Relaxed crystal structures

Pd3Ag2S (P4132), relaxed in r2SCAN:
{"group": "P4_132", "cell": {"a": 7.284}, "sites": [["Pd", "12d", 0.125, 0.1946, 0.4446], ["Ag", "8c", 0.0586, 0.0586, 0.0586], ["S", "4a", 0.375, 0.375, 0.375]]}

Ca2Pd2Ag (Immm), relaxed in r2SCAN:
{"group": "Immm", "cell": {"a": 4.475, "b": 5.787, "c": 8.421}, "sites": [["Ca", "4i", 0, 0, 0.2975], ["Pd", "4g", 0, 0.2689, 0], ["Ag", "2b", 0, 0.5, 0.5]]}

AgPdO2 (P2/m), relaxed in r2SCAN:
{"group": "P2/m", "cell": {"a": 6.205, "b": 3.021, "c": 6.338, "beta": 117.28}, "sites": [["Ag", "1a", 0, 0, 0], ["Ag", "1c", 0, 0, 0.5], ["Pd", "1d", 0.5, 0, 0], ["Pd", "1h", 0.5, 0.5, 0.5], ["O", "2m", 0.2626, 0, 0.3585], ["O", "2n", 0.4025, 0.5, 0.7635]]}

Pr2Pd2Ag (P4/mbm), relaxed in r2SCAN:
{"group": "P4/mbm", "cell": {"a": 7.783, "c": 3.9}, "sites": [["Pr", "4g", 0.174, 0.674, 0], ["Pd", "4h", 0.3721, 0.8721, 0.5], ["Ag", "2b", 0, 0, 0.5]]}

Pd2AgAu (R3m), relaxed in r2SCAN:
{"group": "R3m", "cell": {"a": 2.834, "c": 27.779}, "sites": [["Pd", "3a", 0, 0, 0], ["Pd", "3a", 0, 0, 0.2528], ["Ag", "3a", 0, 0, 0.5038], ["Au", "3a", 0, 0, 0.7502]]}

Pd5Ag2Sn (I4/mmm), relaxed in r2SCAN:
{"group": "I4/mmm", "cell": {"a": 4.121, "c": 15.091}, "sites": [["Pd", "2a", 0, 0, 0], ["Pd", "8g", 0, 0.5, 0.1224], ["Ag", "4e", 0, 0, 0.2494], ["Sn", "2b", 0, 0, 0.5]]}

Tb2PdAg (P4/mmm), relaxed in r2SCAN:
{"group": "P4/mmm", "cell": {"a": 3.55, "c": 7.165}, "sites": [["Tb", "2g", 0, 0, 0.2384], ["Pd", "1c", 0.5, 0.5, 0], ["Ag", "1d", 0.5, 0.5, 0.5]]}

Pd3AgBe2 (P4/mmm), relaxed in r2SCAN:
{"group": "P4/mmm", "cell": {"a": 2.795, "c": 9.785}, "sites": [["Pd", "1a", 0, 0, 0], ["Pd", "2g", 0, 0, 0.2854], ["Ag", "1d", 0.5, 0.5, 0.5], ["Be", "2h", 0.5, 0.5, 0.151]]}

Mg2PdAg (P4/mmm), relaxed in r2SCAN:
{"group": "P4/mmm", "cell": {"a": 3.197, "c": 6.61}, "sites": [["Mg", "2g", 0, 0, 0.2333], ["Pd", "1c", 0.5, 0.5, 0], ["Ag", "1d", 0.5, 0.5, 0.5]]}

Ca2PdAg (P4/mmm), relaxed in r2SCAN:
{"group": "P4/mmm", "cell": {"a": 3.587, "c": 7.238}, "sites": [["Ca", "2g", 0, 0, 0.2345], ["Pd", "1c", 0.5, 0.5, 0], ["Ag", "1d", 0.5, 0.5, 0.5]]}
